Relaxed point defects in AlIn3As4 (P-43m)

Each is one defect in a periodic cell, named by the atoms that it adds and removes. Nearby atoms may have rearranged, and its site needn't be the most stable one. Unless it was free, the lattice is the bulk crystal's, which may come from another functional.

One As vacancy (Al6As23In18, charge +3), relaxed in r2SCAN:
47
Lattice="-5.9944 -5.9944 5.9944 -5.9944 5.9944 5.9944 -5.9944 0 -11.9887" pbc="T T T"
As -7.452 1.39 -7.437
In -8.668 -2.687 -6.28
Al -11.99 0.019 -5.989
Al -5.945 0.055 -5.972
In -9.026 2.96 -5.973
As -10.545 1.397 -4.557
As -4.543 1.464 -4.555
As -7.352 -1.381 -4.509
In -8.97 0.032 -2.992
In -3.027 -0.02 -3.026
In -11.955 2.963 -3.038
In -12.27 -2.68 -2.685
As -13.407 1.39 -1.456
As -10.486 -1.379 -1.372
As -4.554 -1.424 -1.429
As -7.424 1.451 -1.443
As -10.594 4.551 -1.435
In -8.97 -3 0.048
Al -6.015 -0.011 -0.02
In -8.974 2.988 0.014
Al -11.94 0.057 0.052
As -13.41 -1.447 1.381
As -7.416 -1.431 1.442
As -4.604 1.426 1.418
As -7.433 4.572 1.43
As -1.477 -1.471 1.475
As -10.508 1.443 1.466
In -5.991 -3.028 2.947
In -11.967 -3 3.005
In -8.966 -0.022 3.016
In -3.067 0.02 2.957
In -11.917 2.992 2.998
In -6.033 2.972 2.965
In -14.677 -0.275 3.293
As -7.465 -4.531 4.523
As -4.535 4.524 4.527
As -4.611 -1.453 4.552
As -10.549 -1.432 4.557
As -7.423 1.428 4.566
As -13.362 1.491 4.606
Al -6.359 5.64 5.643
In -9.054 -3.034 5.993
Al -11.963 -0.018 6.012
In -9.014 2.969 5.964
As -7.452 -1.448 7.379
As -10.55 1.431 7.415
In -9.023 0.014 8.95

One As vacancy (Al6As23In18, charge -3), relaxed in r2SCAN:
47
Lattice="-5.9944 -5.9944 5.9944 -5.9944 5.9944 5.9944 -5.9944 0 -11.9887" pbc="T T T"
As -7.335 -1.278 -10.587
In -8.988 -0.073 -8.878
As -7.471 1.465 -7.378
As -10.49 -1.579 -7.294
Al -11.961 -0.07 -5.96
Al -6.105 -0.07 -5.986
In -9.004 3.075 -5.964
Al -11.849 -5.523 -5.892
In -9.356 -3.753 -5.791
As -7.571 -1.637 -4.674
As -4.637 1.442 -4.576
As -13.285 -1.59 -4.492
As -10.545 1.445 -4.546
In -11.759 -3.719 -3.339
In -6.029 -2.975 -3.014
In -14.84 -0.077 -2.976
In -9.007 -0.132 -3.036
In -3.032 0.023 -3.037
In -11.951 3.086 -3.004
As -10.646 -1.613 -1.576
As -7.458 1.418 -1.481
As -13.343 1.463 -1.457
As -10.492 4.73 -1.519
As -4.55 -1.424 -1.434
As -16.58 -1.296 -1.356
Al -11.957 -0.072 -0.09
In -9.018 3.048 -0.079
In -9.018 -2.974 -0.029
Al -5.988 0.049 -0.002
As -7.433 -1.398 1.428
As -10.549 1.441 1.39
As -7.417 4.551 1.437
As -13.506 -1.275 1.485
As -4.531 1.431 1.483
In -15.152 0.586 2.826
In -12.061 -2.927 2.96
In -5.968 -2.949 3.004
In -8.985 0.053 3.004
In -5.949 3.04 3.057
As -7.479 -4.511 4.49
As -10.563 -1.413 4.569
As -7.39 1.436 4.603
As -13.362 1.457 4.632
In -8.968 -2.963 6.005
Al -11.941 0.042 6.049
In -8.921 3.061 6.045
As -10.456 1.441 7.486

One As vacancy (Al6As23In18, charge +1), loosely relaxed in r2SCAN:
47
Lattice="-5.9944 -5.9944 5.9944 -5.9944 5.9944 5.9944 -5.9944 0 -11.9887" pbc="T T T"
In -9.006 -0.042 -8.901
As -7.376 1.451 -7.475
As -10.524 4.53 -7.455
As -10.514 -1.551 -7.288
Al -11.974 -0.023 -5.98
Al -5.998 -0.005 -6.029
In -8.96 2.995 -5.968
In -9.065 -3.17 -5.672
As -4.619 1.492 -4.58
As -13.338 -1.515 -4.54
As -7.403 -1.447 -4.547
As -10.542 1.423 -4.547
As -13.467 4.511 -4.511
In -3.071 0.02 -3.051
In -11.755 -3.062 -3.031
In -14.912 -0.014 -2.992
In -8.935 0.02 -2.993
In -11.953 3 -2.958
As -10.516 4.705 -1.558
As -10.474 -1.42 -1.414
As -4.539 -1.428 -1.425
As -13.458 1.462 -1.367
As -7.404 1.466 -1.43
In -8.987 3.074 -0.074
In -8.936 -3.009 0.026
Al -11.99 -0.004 -0.017
Al -5.992 -0.002 0.003
As -13.497 -1.322 1.447
As -10.526 1.469 1.384
As -7.445 4.584 1.433
As -7.388 -1.446 1.463
As -4.552 1.391 1.479
In -15.124 0.379 2.792
In -5.931 -3.005 3.011
In -12.029 -2.917 3.004
In -8.98 0.017 2.969
In -11.943 3 3.007
In -6.026 2.976 2.969
As -7.476 -4.534 4.519
As -13.412 1.449 4.539
As -10.526 -1.422 4.562
As -7.415 1.415 4.569
Al -6.345 5.658 5.669
In -9.014 -3.01 6.039
Al -11.994 -0.011 5.976
In -9.018 2.947 5.987
As -10.54 1.387 7.445

One As vacancy (Al6As23In18, charge -1), relaxed in r2SCAN:
47
Lattice="-5.9944 -5.9944 5.9944 -5.9944 5.9944 5.9944 -5.9944 0 -11.9887" pbc="T T T"
Al -6.226 0.227 -11.725
In -9.08 -0.127 -8.781
As -7.467 1.464 -7.462
As -10.516 -1.676 -7.144
Al -5.966 0.038 -6.098
In -9.011 3.047 -6
Al -11.999 -0.069 -5.916
In -8.871 -3.368 -5.565
As -7.327 -1.418 -4.605
As -10.533 1.432 -4.555
As -4.555 1.475 -4.602
As -13.446 -1.482 -4.48
In -12.034 -3.614 -3.579
In -8.975 -0.083 -3.021
In -3.03 0.023 -3.019
In -11.923 3.056 -2.99
In -14.975 -0.01 -2.892
As -10.616 -1.696 -1.721
As -10.427 4.804 -1.672
As -7.434 1.425 -1.453
As -4.532 -1.411 -1.4
As -13.337 1.447 -1.428
As -16.656 -1.24 -1.218
Al -11.891 -0.134 -0.18
In -8.98 -2.965 -0.083
In -8.993 3.108 -0.123
Al -5.991 0.041 0.053
As -10.522 1.439 1.308
As -13.375 -1.4 1.367
As -7.413 -1.447 1.448
As -7.431 4.573 1.445
As -1.536 -1.454 1.529
As -4.566 1.436 1.57
In -14.88 0.454 2.589
In -12.011 -2.985 2.971
In -8.982 0.041 2.958
In -11.911 3.019 2.979
In -5.985 -2.998 3.072
In -5.999 3.085 3.108
As -10.581 -1.4 4.537
As -13.358 1.467 4.543
As -7.534 -4.51 4.575
As -7.409 1.41 4.603
In -9.067 -2.945 6.037
Al -11.991 0.021 6.003
In -9.004 2.964 6.028
As -10.554 1.413 7.487

One As vacancy (Al6As23In18, charge -2, atomic moments summing to 0.5 μB), relaxed in r2SCAN:
47
Lattice="-5.9944 -5.9944 5.9944 -5.9944 5.9944 5.9944 -5.9944 0 -11.9887" pbc="T T T"
In -9.043 -0.091 -8.827
As -7.457 1.474 -7.439
As -10.508 -1.623 -7.223
Al -6.022 0.007 -6.053
In -8.999 3.061 -5.984
Al -11.985 -0.076 -5.927
Al -12.106 -5.705 -5.809
In -9.014 -3.447 -5.66
As -7.413 -1.485 -4.622
As -10.531 1.437 -4.557
As -4.597 1.481 -4.596
As -13.337 -1.568 -4.466
In -11.842 -3.754 -3.512
In -8.991 -0.094 -3.012
In -3.048 0.027 -3.036
In -11.933 3.065 -3.002
In -14.904 -0.057 -2.934
As -10.628 -1.66 -1.652
As -10.462 4.76 -1.592
As -13.329 1.448 -1.453
As -7.44 1.429 -1.461
As -4.543 -1.418 -1.415
As -16.624 -1.262 -1.277
In -8.988 -2.956 -0.058
Al -11.921 -0.112 -0.133
In -9.01 3.073 -0.096
Al -5.986 0.048 0.029
As -7.41 -1.426 1.444
As -13.465 -1.311 1.434
As -10.534 1.433 1.351
As -7.435 4.564 1.443
As -1.476 -1.399 1.472
As -4.55 1.443 1.528
In -15.071 0.551 2.702
In -5.972 -2.99 3.043
In -12.046 -2.941 2.963
In -8.981 0.04 2.983
In -11.96 3.014 2.982
In -5.979 3.069 3.088
As -7.524 -4.513 4.527
As -10.573 -1.407 4.556
As -7.4 1.416 4.606
As -13.371 1.462 4.577
In -9.012 -2.947 6.029
Al -11.981 0.026 6.018
In -8.982 2.99 6.03
As -10.512 1.406 7.484

One As vacancy (Al6As23In18, charge -4, atomic moments summing to 0.5 μB), relaxed in r2SCAN:
47
Lattice="-5.9944 -5.9944 5.9944 -5.9944 5.9944 5.9944 -5.9944 0 -11.9887" pbc="T T T"
As -7.338 -1.321 -10.581
In -8.96 -0.041 -8.905
As -7.39 1.481 -7.439
As -10.492 -1.504 -7.335
Al -6.088 -0.061 -5.985
Al -11.973 -0.029 -5.988
In -8.957 3.029 -5.997
Al -11.743 -5.607 -5.797
In -9.443 -3.642 -5.701
As -7.563 -1.585 -4.656
As -4.595 1.427 -4.574
As -10.546 1.459 -4.552
As -13.306 -1.525 -4.508
In -11.665 -3.617 -3.436
In -6.063 -2.972 -3.003
In -14.859 -0.051 -2.97
In -9.017 -0.105 -3.021
In -2.993 0.032 -3.006
In -11.986 3.041 -2.968
As -10.652 -1.559 -1.544
As -7.448 1.427 -1.464
As -10.512 4.668 -1.482
As -4.556 -1.429 -1.435
As -16.553 -1.343 -1.372
As -13.411 1.48 -1.392
In -9.016 -2.979 -0.057
Al -11.974 -0.053 -0.066
Al -5.984 0.04 -0.002
In -9.028 3.027 -0.049
As -7.433 -1.409 1.424
As -10.567 1.444 1.42
As -7.415 4.548 1.436
As -13.484 -1.326 1.483
As -4.521 1.436 1.453
In -15.262 0.454 2.727
In -12.031 -2.952 2.954
In -5.974 -2.946 3.029
In -8.99 0.043 3
In -5.928 3.036 3.035
As -7.412 -4.553 4.556
As -10.56 -1.418 4.57
As -13.428 1.404 4.566
As -7.413 1.463 4.576
In -8.94 -2.958 5.998
Al -11.973 0.051 6.022
In -8.948 3.051 6.063
As -10.503 1.434 7.483

One Al vacancy (Al5As24In18, charge -3), loosely relaxed in r2SCAN:
47
Lattice="-5.9944 -5.9944 5.9944 -5.9944 5.9944 5.9944 -5.9944 0 -11.9887" pbc="T T T"
In -8.924 -0.126 -9.057
As -7.432 1.428 -7.461
As -10.548 -1.447 -7.43
In -9.052 3.033 -6.12
Al -5.999 0.007 -6.021
In -9.062 -3.065 -5.913
As -10.689 -4.694 -4.688
As -13.267 4.684 -4.71
As -7.427 -1.437 -4.566
As -4.557 1.433 -4.559
As -10.556 1.459 -4.563
In -11.907 -3.056 -3.067
In -12.104 3.033 -3.051
In -5.978 -2.968 -2.976
In -9.002 0.012 -3.015
In -2.924 0.092 -2.942
As -10.561 4.556 -1.464
As -10.564 -1.424 -1.437
As -4.518 -1.431 -1.423
As -13.451 1.426 -1.438
As -7.427 1.442 -1.439
In -8.989 -2.984 -0.003
Al -12.015 0.01 -0.001
Al -5.964 0.011 0.002
In -8.991 3.028 -0.004
As -13.461 -1.433 1.421
As -7.412 -1.428 1.436
As -10.551 1.444 1.436
As -4.523 1.428 1.433
As -7.42 4.553 1.459
In -15.051 0.092 2.936
In -11.999 -2.969 2.973
In -8.975 0.012 3.009
In -5.872 3.034 3.043
In -6.063 -3.059 3.06
As -10.55 -1.435 4.562
As -13.42 1.433 4.556
As -7.419 1.457 4.556
As -7.283 -4.698 4.682
As -4.714 4.688 4.703
In -8.912 -3.066 5.903
Al -11.981 0.004 6.017
Al -5.992 -0.005 5.993
In -8.925 3.03 6.107
As -7.429 -1.449 7.426
As -10.543 1.426 7.452
In -9.052 -0.125 9.05

One Al vacancy (Al5As24In18, charge -2, atomic moments summing to 0.5 μB), relaxed in r2SCAN:
47
Lattice="-5.9944 -5.9944 5.9944 -5.9944 5.9944 5.9944 -5.9944 0 -11.9887" pbc="T T T"
As -7.33 -1.322 -10.613
As -7.453 1.423 -7.451
In -9.041 3.056 -6.109
In -9.038 -3.064 -5.987
Al -6.008 -0.002 -6.03
As -10.614 -4.667 -4.612
As -7.443 -1.453 -4.58
As -4.575 1.426 -4.578
As -10.543 1.465 -4.577
In -11.96 -3.059 -3.046
In -5.983 -2.976 -2.985
In -9.004 0.004 -3.02
In -2.947 0.108 -2.961
In -12.039 3.03 -3.036
As -13.439 1.416 -1.465
As -10.545 4.551 -1.45
As -10.569 -1.435 -1.448
As -4.523 -1.422 -1.446
As -7.426 1.435 -1.449
As -16.661 -1.283 -1.303
In -8.994 -2.986 -0.001
Al -12.003 0.009 0.003
Al -5.968 0.011 -0.003
In -8.975 3.016 0.004
As -13.444 -1.44 1.425
As -7.411 -1.429 1.429
As -10.543 1.44 1.441
As -4.538 1.444 1.436
As -7.424 4.57 1.468
In -6.088 -3.083 3.049
In -11.983 -2.976 2.979
In -2.982 -0.088 2.968
In -8.969 0.004 3.013
In -15.004 0.05 2.972
In -5.889 3.062 3.043
As -4.592 -1.471 4.557
As -10.551 -1.427 4.572
As -13.413 1.436 4.566
As -7.409 1.475 4.558
As -7.325 -4.702 4.668
In -8.931 -3.072 5.898
Al -11.975 0.011 6.025
Al -5.992 0.004 5.994
In -8.937 3.045 6.066
As -7.423 -1.466 7.397
As -10.531 1.433 7.461
In -9.026 -0.135 9.021

One In vacancy (Al6As24In17, charge -3), loosely relaxed in r2SCAN:
47
Lattice="-5.9944 -5.9944 5.9944 -5.9944 5.9944 5.9944 -5.9944 0 -11.9887" pbc="T T T"
In -8.873 0.065 -8.885
As -7.164 1.603 -7.617
As -10.532 -1.413 -7.428
In -8.868 2.892 -6.08
Al -6.085 0.038 -6.038
In -9.114 -3.102 -5.913
Al -12.034 -0.045 -5.936
As -7.493 -1.433 -4.568
As -10.528 1.445 -4.578
As -4.57 1.437 -4.573
As -10.818 -4.389 -4.373
As -13.168 -1.601 -4.396
In -14.857 -0.091 -3.08
In -6.047 -2.987 -3.011
In -2.997 0.027 -3
In -11.987 2.988 -2.997
In -6.014 3.007 -3.007
In -9.116 -0.09 -2.919
As -10.807 -1.595 -1.598
As -16.481 -1.43 -1.427
As -4.569 -1.431 -1.439
As -13.448 1.444 -1.417
As -7.446 1.412 -1.443
As -10.558 4.573 -1.428
In -9.107 -2.902 -0.096
Al -11.944 -0.042 -0.057
Al -17.89 0.038 0.044
Al -5.981 0.028 0.023
In -8.995 3 -0.011
As -13.444 -1.414 1.431
As -7.439 -1.445 1.414
As -1.429 -1.424 1.426
As -10.561 1.442 1.438
As -4.498 1.438 1.446
As -7.419 4.56 1.44
In -15.101 0.068 2.886
In -5.973 -2.99 3.006
In -8.991 0.004 2.997
In -5.939 3.008 3.012
As -13.484 1.437 4.548
As -7.418 -4.561 4.571
As -10.543 -1.443 4.581
As -7.419 1.44 4.557
Al -12.003 0.027 5.973
In -8.988 3 6.001
In -8.874 -2.906 6.085
As -10.535 1.412 7.436

One In vacancy (Al6As24In17, charge -2, atomic moments summing to 0.5 μB), loosely relaxed in r2SCAN:
47
Lattice="-5.9944 -5.9944 5.9944 -5.9944 5.9944 5.9944 -5.9944 0 -11.9887" pbc="T T T"
In -8.85 0.068 -8.907
As -7.144 1.603 -7.6
As -10.523 -1.408 -7.449
In -8.854 2.904 -6.074
Al -11.982 -0.016 -5.965
Al -6.075 0.029 -6.028
In -9.129 -3.094 -5.919
As -7.493 -1.445 -4.581
As -4.585 1.43 -4.556
As -10.521 1.464 -4.583
As -10.837 -4.386 -4.381
As -13.167 -1.541 -4.418
In -6.045 -2.992 -3.009
In -14.874 -0.076 -3.044
In -9.1 -0.076 -2.966
In -2.995 0.021 -2.998
In -11.988 2.998 -2.997
In -6.011 3.011 -2.984
As -10.805 -1.536 -1.57
As -16.48 -1.439 -1.417
As -4.57 -1.436 -1.443
As -7.456 1.403 -1.44
As -13.458 1.463 -1.415
As -10.56 4.567 -1.418
In -9.118 -2.962 -0.096
Al -17.895 0.032 0.038
Al -12.005 -0.014 -0.026
Al -5.984 0.016 0.015
In -8.993 2.995 -0.006
As -7.46 -1.45 1.394
As -10.564 1.432 1.434
As -7.417 4.554 1.443
As -13.455 -1.411 1.457
As -4.504 1.428 1.451
In -15.125 0.068 2.903
In -5.973 -2.983 2.985
In -8.991 -0.004 2.996
In -5.937 3.005 3.009
As -13.477 1.425 4.539
As -7.4 -4.564 4.558
As -10.524 -1.446 4.601
As -7.417 1.433 4.556
Al -12 0.016 5.982
In -8.989 2.995 5.995
In -8.861 -2.956 6.087
As -10.529 1.407 7.432
As -7.418 4.566 7.41

One interstitial As atom (Al6As25In18, charge +3), relaxed in r2SCAN:
49
Lattice="-5.9944 -5.9944 5.9944 -5.9944 5.9944 5.9944 -5.9944 0 -11.9887" pbc="T T T"
As -7.47 1.394 -7.374
As -11.977 -3.027 -5.986
In -8.803 -3.023 -5.99
Al -5.99 -0.022 -5.975
In -9.003 2.989 -5.962
Al -11.993 5.868 -5.985
As -4.584 1.443 -4.571
As -13.422 4.482 -4.554
As -10.548 -4.598 -4.542
As -7.395 -1.428 -4.509
As -10.529 1.423 -4.538
In -3.108 -0.111 -3.113
In -8.983 -0.013 -2.985
In -11.948 2.979 -3.001
In -6.022 2.971 -2.998
In -11.993 -3.004 -2.81
As -13.358 1.375 -1.471
As -10.517 -1.42 -1.395
As -4.564 -1.439 -1.416
As -7.443 1.432 -1.437
As -10.575 4.548 -1.422
In -8.996 -3.033 0.002
Al -11.96 -0.014 0.034
Al -6.027 -0.014 -0.024
In -8.994 2.979 0
As -13.421 -1.445 1.421
As -7.47 -1.423 1.4
As -10.545 1.436 1.442
As -7.413 4.542 1.425
As -4.635 1.384 1.474
In -6.006 -3.009 2.824
In -2.901 0.057 2.895
In -9.004 -0.014 2.985
In -11.964 2.974 3.006
In -6.038 2.984 3.01
In -14.865 -0.114 3.122
As -10.593 -1.425 4.516
As -7.458 1.423 4.541
As -7.442 -4.6 4.552
As -4.557 -1.44 4.557
As -13.399 1.445 4.582
As -4.566 4.493 4.561
In -9.18 -3.029 5.984
Al -11.996 -0.023 5.987
Al -5.998 0.108 5.998
In -8.99 2.985 5.961
As -7.436 -1.444 7.432
As -10.517 1.393 7.386
In -9.088 0.05 9.089

One interstitial As atom (Al6As25In18, charge -1), loosely relaxed in r2SCAN:
49
Lattice="-5.9944 -5.9944 5.9944 -5.9944 5.9944 5.9944 -5.9944 0 -11.9887" pbc="T T T"
As -7.44 1.418 -7.522
In -9.036 -2.955 -6.075
Al -5.987 0.071 -6.045
In -8.991 2.939 -6.038
As -11.455 -4.095 -5.442
As -4.577 1.498 -4.651
As -7.417 -1.338 -4.648
As -10.581 1.44 -4.578
As -9.662 -3.91 -3.633
In -3.139 -0.066 -3.145
In -6.153 -2.982 -3.001
In -9.025 -0.02 -3.034
In -12.065 2.935 -3.01
In -5.991 2.986 -3.001
In -12.016 -2.907 -2.931
As -4.635 -1.453 -1.481
As -7.458 1.424 -1.478
As -13.482 1.411 -1.399
As -10.63 4.483 -1.424
As -10.601 -1.296 -1.346
In -8.979 -2.961 -0.072
Al -6.015 0.007 -0.044
In -9.03 2.939 -0.014
Al -12.012 0.082 0.092
As -4.564 1.461 1.323
As -13.432 -1.482 1.411
As -7.443 -1.408 1.407
As -7.458 4.508 1.399
As -10.605 1.491 1.512
In -3.025 0.033 2.867
In -6.021 2.925 2.933
In -6.054 -2.98 3.02
In -9.035 -0.017 2.972
In -14.908 -0.199 3.136
As -7.57 -4.661 4.378
As -4.572 -1.334 4.469
As -7.476 1.423 4.521
As -4.562 4.452 4.473
As -10.547 -1.449 4.564
As -13.364 1.356 4.662
Al -6.15 5.783 5.796
In -8.912 -3.012 5.938
In -9.078 2.949 5.942
Al -6.021 0.025 5.961
Al -11.938 -0.033 6.064
As -7.46 -1.368 7.431
As -7.503 4.461 7.386
As -10.589 1.458 7.476
In -9.038 0.018 8.988

One interstitial As atom (Al6As25In18, charge -3), relaxed in r2SCAN:
49
Lattice="-5.9944 -5.9944 5.9944 -5.9944 5.9944 5.9944 -5.9944 0 -11.9887" pbc="T T T"
In -8.933 -0.032 -8.951
As -7.364 1.607 -7.598
As -10.562 -1.419 -7.376
Al -5.853 0.26 -6.201
In -8.945 2.981 -5.967
In -9.048 -2.951 -5.778
As -7.212 -1.1 -4.85
As -10.847 -4.835 -4.849
As -13.357 -1.415 -4.531
As -10.532 1.414 -4.535
As -8.944 -3.068 -3.068
In -11.714 -2.935 -3.092
In -3.126 -0.022 -3.119
In -6.252 -2.905 -2.989
In -8.959 -0.179 -3.029
In -11.976 3.003 -2.982
In -6.007 2.998 -3.004
In -14.891 -0.023 -2.859
As -4.655 -1.427 -1.456
As -7.453 1.414 -1.45
As -10.487 4.642 -1.525
As -13.468 1.557 -1.323
As -10.703 -1.181 -1.217
In -8.869 -2.951 -0.218
Al -5.988 0.046 0.013
In -9.047 2.987 -0.034
Al -12.085 0.17 0.17
As -10.47 -4.391 1.327
As -7.413 -1.411 1.422
As -4.495 1.396 1.444
As -13.478 -1.37 1.51
As -7.452 4.416 1.519
As -10.62 1.565 1.567
In -6 -2.999 3.023
In -9.062 -0.033 2.983
In -14.985 0.232 2.977
In -5.998 2.856 3.015
As -7.515 -4.653 4.442
As -4.573 4.439 4.519
As -10.49 -1.544 4.623
As -7.507 1.392 4.574
As -13.151 1.178 4.838
Al -6.203 5.769 5.823
In -8.873 -3.057 6.026
Al -6.013 0.043 6.004
In -9.158 2.91 5.972
Al -11.863 -0.215 6.218
As -7.55 4.415 7.393
As -10.514 1.337 7.575

One interstitial As atom (Al6As25In18, charge +2, atomic moments summing to 0.5 μB), loosely relaxed in r2SCAN:
49
Lattice="-5.9944 -5.9944 5.9944 -5.9944 5.9944 5.9944 -5.9944 0 -11.9887" pbc="T T T"
As -10.532 -1.453 -7.444
As -7.452 1.408 -7.412
In -8.897 -3.001 -6.005
Al -11.954 0.043 -6.022
Al -5.999 -0.012 -5.996
In -8.983 2.983 -5.978
As -10.529 1.424 -4.561
As -4.578 1.443 -4.596
As -10.461 -4.626 -4.506
As -13.443 -1.365 -4.531
As -7.401 -1.437 -4.543
In -3.128 -0.134 -3.13
In -8.957 0.008 -3.016
In -11.965 2.977 -3.027
In -5.997 2.985 -3.014
In -15.091 0.069 -2.881
In -11.95 -2.985 -2.792
As -13.373 1.411 -1.453
As -7.42 1.442 -1.452
As -4.569 -1.462 -1.421
As -10.484 -1.383 -1.391
As -10.582 4.528 -1.423
In -8.973 -3.013 0.006
Al -11.962 0.008 0.023
Al -6.008 -0.003 -0.029
In -8.988 2.978 -0.015
As -13.411 -1.44 1.415
As -7.429 -1.427 1.406
As -10.537 1.443 1.44
As -7.407 4.542 1.409
As -4.594 1.394 1.451
In -5.975 -2.987 2.905
In -8.962 0.009 2.964
In -2.98 -0.003 2.974
In -11.978 2.977 2.994
In -6.015 2.978 2.986
In -14.869 -0.133 3.132
As -7.474 -4.626 4.452
As -10.581 -1.385 4.489
As -7.423 1.424 4.543
As -13.4 1.441 4.579
As -4.571 4.499 4.566
In -9.195 -3.006 5.957
Al -11.98 -0.003 5.992
In -8.966 2.982 5.968
Al -6.008 5.881 6.009
As -6.284 -3.289 6.276
As -10.522 1.42 7.4
As -7.441 4.521 7.441

One interstitial As atom (Al6As25In18, charge -2, atomic moments summing to 0.5 μB), loosely relaxed in r2SCAN:
49
Lattice="-5.9944 -5.9944 5.9944 -5.9944 5.9944 5.9944 -5.9944 0 -11.9887" pbc="T T T"
In -8.94 -0.027 -8.95
As -7.361 1.598 -7.587
As -10.566 -1.417 -7.383
Al -5.87 0.273 -6.164
In -8.949 2.983 -5.984
In -9.038 -2.958 -5.836
As -10.819 -4.804 -4.809
As -7.243 -1.124 -4.816
As -13.367 -1.414 -4.533
As -10.542 1.437 -4.544
As -8.878 -3.062 -3.123
In -11.73 -2.917 -3.083
In -3.093 -0.013 -3.083
In -6.187 -2.904 -3.002
In -8.958 -0.084 -3.026
In -11.989 3.004 -2.976
In -14.93 -0.023 -2.897
As -10.518 4.636 -1.492
As -4.641 -1.419 -1.447
As -7.442 1.436 -1.438
As -13.477 1.532 -1.351
As -10.676 -1.196 -1.254
In -8.876 -2.931 -0.197
Al -5.989 0.041 0.02
In -9.052 2.988 -0.022
Al -12.08 0.164 0.138
As -10.459 -4.401 1.344
As -7.414 -1.41 1.432
As -4.501 1.398 1.448
As -13.454 -1.395 1.485
As -10.615 1.537 1.546
As -7.468 4.408 1.534
In -11.984 -2.996 2.992
In -6.002 -3.005 3.023
In -9.054 -0.032 2.992
In -14.978 0.159 2.968
In -5.995 2.857 3.023
As -7.479 -4.648 4.492
As -4.576 4.448 4.523
As -10.496 -1.536 4.62
As -7.5 1.392 4.576
As -13.184 1.216 4.798
Al -6.185 5.744 5.876
In -8.886 -3.054 6.031
Al -6.016 0.037 6.007
In -9.154 2.903 5.97
Al -11.92 -0.243 6.191
As -7.563 4.405 7.411
As -10.562 1.334 7.53

One interstitial In atom (Al6As24In19, charge +3), relaxed in r2SCAN:
49
Lattice="-5.9944 -5.9944 5.9944 -5.9944 5.9944 5.9944 -5.9944 0 -11.9887" pbc="T T T"
As -7.403 1.377 -7.476
In -8.99 -2.813 -6
Al -5.99 0.008 -5.973
In -8.989 2.817 -6.001
As -4.547 1.439 -4.579
As -10.613 -4.525 -4.519
As -7.389 -1.413 -4.524
As -10.575 1.38 -4.519
In -11.909 3.124 -3.125
In -8.954 0 -2.982
In -3.024 -0.017 -2.999
In -12.066 -2.868 -2.874
In -5.877 2.882 -2.875
As -13.364 1.464 -1.48
As -10.483 -1.433 -1.416
As -4.573 -1.43 -1.446
As -7.439 1.422 -1.405
As -10.579 4.517 -1.38
In -8.955 -2.999 0.035
In -14.986 0.01 0.002
Al -11.841 0.021 0.012
Al -5.995 -0.022 -0.002
Al -0.147 0.023 -0.013
In -8.967 2.986 0.022
As -7.414 -1.432 1.44
As -1.503 -1.436 1.41
As -4.548 1.423 1.397
As -7.439 4.59 1.43
As -13.367 -1.469 1.46
As -10.51 1.454 1.472
In -6.109 2.881 2.869
In -6.016 -3.002 2.987
In -8.965 -0.018 2.992
In -3.033 0.001 2.972
In -11.964 2.992 3
In -14.984 -0.004 3.182
As -7.47 -4.541 4.516
As -4.597 -1.411 4.517
As -4.609 4.529 4.526
As -10.542 -1.402 4.56
As -7.437 1.436 4.572
As -13.389 1.468 4.584
In -9.024 2.994 5.948
In -9.014 -3.007 5.964
Al -11.988 -0.003 5.994
Al -5.996 0.007 5.971
As -7.403 -1.477 7.369
As -10.585 1.47 7.398
In -8.993 -0.004 8.8

In in place of one As atom (Al6As23In19, charge -2), loosely relaxed in r2SCAN:
48
Lattice="-5.9944 -5.9944 5.9944 -5.9944 5.9944 5.9944 -5.9944 0 -11.9887" pbc="T T T"
In -8.949 0.035 -9.025
As -7.425 1.475 -7.434
In -9.001 -2.952 -5.952
Al -5.988 0.023 -6.028
In -8.976 2.99 -5.981
In -10.616 -4.634 -4.636
As -7.389 -1.374 -4.566
As -10.553 1.442 -4.565
As -4.543 1.444 -4.604
As -13.436 -1.369 -4.536
In -3.02 -0.005 -3.053
In -11.915 -2.954 -3.004
In -6.031 -2.982 -2.986
In -8.997 -0.003 -3.002
In -11.971 2.996 -2.997
In -14.975 0.032 -2.944
As -10.558 -1.367 -1.38
As -4.557 -1.442 -1.447
As -7.423 1.437 -1.438
As -13.395 1.478 -1.419
As -10.534 4.526 -1.397
In -8.972 -2.971 -0.021
Al -12.007 0.022 0.038
Al -5.986 -0.003 -0.025
In -9.02 2.952 0.019
As -7.415 -1.415 1.439
As -4.527 1.421 1.367
As -7.434 4.518 1.427
As -13.399 -1.456 1.471
As -10.574 1.43 1.489
In -5.967 2.936 2.94
In -11.96 -3.015 2.983
In -5.978 -2.962 3.031
In -14.988 0.027 3.02
In -8.997 -0.011 3.011
As -7.473 -4.577 4.493
As -4.527 -1.355 4.524
As -7.44 1.446 4.544
As -4.564 4.479 4.496
As -10.548 -1.444 4.576
As -13.385 1.42 4.607
Al -6.079 5.878 5.883
In -8.935 -2.974 5.998
Al -11.983 -0.009 6.03
Al -5.999 0.015 5.981
In -9.045 2.945 6.009
As -7.477 4.489 7.402
As -10.584 1.416 7.478
